Relaxed structures: Im-3m Li(100) on Pm-3m NdCd(100)

5 cells of Li(100) on 4 of NdCd(100), with [012] along [010]; the film is strained by −1.6% and −1.6% in the plane and +3.0% along its normal. The learned potential PET-MAD placed the film on the substrate, for up to three pairs of terminations. DFT then relaxed up to 6 Å on each side of the interface, with the rest of the substrate held and the rest of the film rigid, and the same atoms of each slab alone.

The interface (Cd16Li35Nd16), relaxed in r2SCAN+rVV10:
67
Lattice="7.6454 0 0 0 7.6454 0 0 0 40.32" pbc="T T F"
Nd 3.822 3.816 7.398
Nd 7.645 3.816 7.398
Nd 3.822 7.639 7.398
Nd 7.645 7.639 7.398
Cd 1.912 1.907 9.234
Cd 5.735 1.907 9.234
Cd 1.912 5.73 9.234
Cd 5.735 5.73 9.234
Nd 3.821 0 11.317
Nd 7.644 0 11.317
Nd 3.821 3.823 11.317
Nd 7.644 3.823 11.317
Cd 1.911 1.911 13.322
Cd 5.734 1.911 13.322
Cd 1.911 5.734 13.322
Cd 5.734 5.734 13.322
Nd 0 0 15.234
Nd 3.823 0 15.234
Nd 0 3.823 15.234
Nd 3.823 3.823 15.234
Cd 2.003 2.112 17.205
Cd 5.639 2.122 17.228
Cd 1.72 5.482 17.328
Cd 5.927 5.487 17.333
Nd 3.847 7.548 18.839
Nd 0.03 0.132 18.876
Nd 3.786 3.855 19.351
Nd 7.608 3.605 19.559
Cd 1.697 5.946 20.931
Cd 5.993 6.024 20.856
Cd 2.164 1.435 21.076
Cd 5.33 1.642 21.14
Li 7.523 0.264 22.082
Li 3.793 7.054 22.207
Li 2.25 3.62 22.507
Li 4.995 4.27 22.544
Li 7.253 2.661 23.092
Li 0.131 5.35 23.126
Li 4.283 1.929 23.814
Li 1.662 0.626 24.021
Li 5.796 7.07 24.144
Li 2.937 5.576 24.391
Li 5.382 4.481 25.619
Li 2.007 3.109 25.663
Li 6.771 1.595 25.781
Li 0.54 6.194 25.911
Li 3.697 0.102 26.091
Li 1.385 0.822 27.587
Li 4.443 2.351 27.587
Li 7.501 3.88 27.587
Li 2.914 5.409 27.587
Li 5.972 6.938 27.587
Li 3.676 0.061 29.322
Li 6.734 1.59 29.322
Li 2.147 3.119 29.322
Li 5.205 4.648 29.322
Li 0.618 6.177 29.322
Li 1.382 0.831 31.065
Li 4.44 2.36 31.065
Li 7.498 3.889 31.065
Li 2.911 5.418 31.065
Li 5.969 6.947 31.065
Li 3.672 0.068 32.963
Li 6.73 1.597 32.963
Li 2.143 3.127 32.963
Li 5.201 4.656 32.963
Li 0.614 6.185 32.963

The strained slab of Im-3m Li(100) alone (Li35), relaxed in r2SCAN+rVV10:
35
Lattice="7.6454 0 0 0 7.6454 0 0 0 24" pbc="T T F"
Li 3.676 0.078 6.396
Li 6.734 1.607 6.396
Li 2.147 3.136 6.396
Li 5.205 4.665 6.396
Li 0.618 6.194 6.396
Li 1.383 0.841 8.422
Li 4.441 2.37 8.422
Li 7.499 3.899 8.422
Li 2.912 5.428 8.422
Li 5.97 6.957 8.422
Li 3.678 0.074 10.298
Li 6.736 1.603 10.298
Li 2.148 3.132 10.298
Li 5.207 4.661 10.298
Li 0.619 6.19 10.298
Li 1.385 0.837 12
Li 4.443 2.366 12
Li 7.501 3.895 12
Li 2.914 5.424 12
Li 5.972 6.953 12
Li 3.676 0.076 13.735
Li 6.734 1.605 13.735
Li 2.147 3.134 13.735
Li 5.205 4.663 13.735
Li 0.618 6.192 13.735
Li 1.382 0.846 15.478
Li 4.44 2.375 15.478
Li 7.498 3.904 15.478
Li 2.911 5.433 15.478
Li 5.969 6.962 15.478
Li 3.672 0.084 17.376
Li 6.73 1.613 17.376
Li 2.143 3.142 17.376
Li 5.201 4.671 17.376
Li 0.614 6.2 17.376

The interface (Cd16Li35Nd16), relaxed in r2SCAN+rVV10:
67
Lattice="7.6454 0 0 0 7.6454 0 0 0 40.32" pbc="T T F"
Cd 1.917 1.904 6.81
Cd 5.74 1.904 6.81
Cd 1.917 5.727 6.81
Cd 5.74 5.727 6.81
Nd 0.003 3.816 8.719
Nd 3.826 3.816 8.719
Nd 0.003 7.639 8.719
Nd 3.826 7.639 8.719
Cd 1.918 1.912 10.746
Cd 5.74 1.912 10.746
Cd 1.918 5.735 10.746
Cd 5.74 5.735 10.746
Nd 0 0 12.772
Nd 3.823 0 12.772
Nd 0 3.823 12.772
Nd 3.823 3.823 12.772
Cd 1.911 1.911 14.683
Cd 5.734 1.911 14.683
Cd 1.911 5.734 14.683
Cd 5.734 5.734 14.683
Nd 7.645 0.031 16.573
Nd 3.806 3.814 16.574
Nd 3.827 0.015 16.665
Nd 0.013 3.776 16.652
Cd 5.809 5.689 18.499
Cd 1.832 5.753 18.516
Cd 1.919 1.89 18.706
Cd 5.72 1.964 18.652
Nd 3.82 3.915 20.325
Nd 7.569 0.001 20.398
Nd 3.864 7.511 20.498
Nd 0.043 3.866 20.638
Li 2.033 1.831 22.402
Li 5.458 1.94 22.544
Li 6.17 5.692 22.849
Li 1.71 6.393 22.885
Li 3.629 4.389 23.438
Li 0.859 4.077 24.139
Li 4.306 7.175 24.127
Li 7.486 0.649 24.169
Li 2.952 1.901 24.899
Li 5.829 3.295 24.88
Li 6.625 5.798 26.165
Li 1.976 7.017 26.173
Li 3.507 4.298 26.429
Li 5.19 1.008 26.56
Li 0.527 2.53 26.576
Li 7.394 0.3 28.186
Li 2.806 1.829 28.186
Li 5.864 3.358 28.186
Li 1.277 4.887 28.186
Li 4.335 6.416 28.186
Li 5.098 1.068 29.92
Li 0.511 2.597 29.92
Li 3.569 4.126 29.92
Li 6.627 5.655 29.92
Li 2.04 7.184 29.92
Li 7.391 0.309 31.663
Li 2.803 1.838 31.663
Li 5.862 3.367 31.663
Li 1.274 4.896 31.663
Li 4.333 6.426 31.663
Li 5.093 1.076 33.562
Li 0.506 2.605 33.562
Li 3.564 4.134 33.562
Li 6.623 5.663 33.562
Li 2.035 7.192 33.562
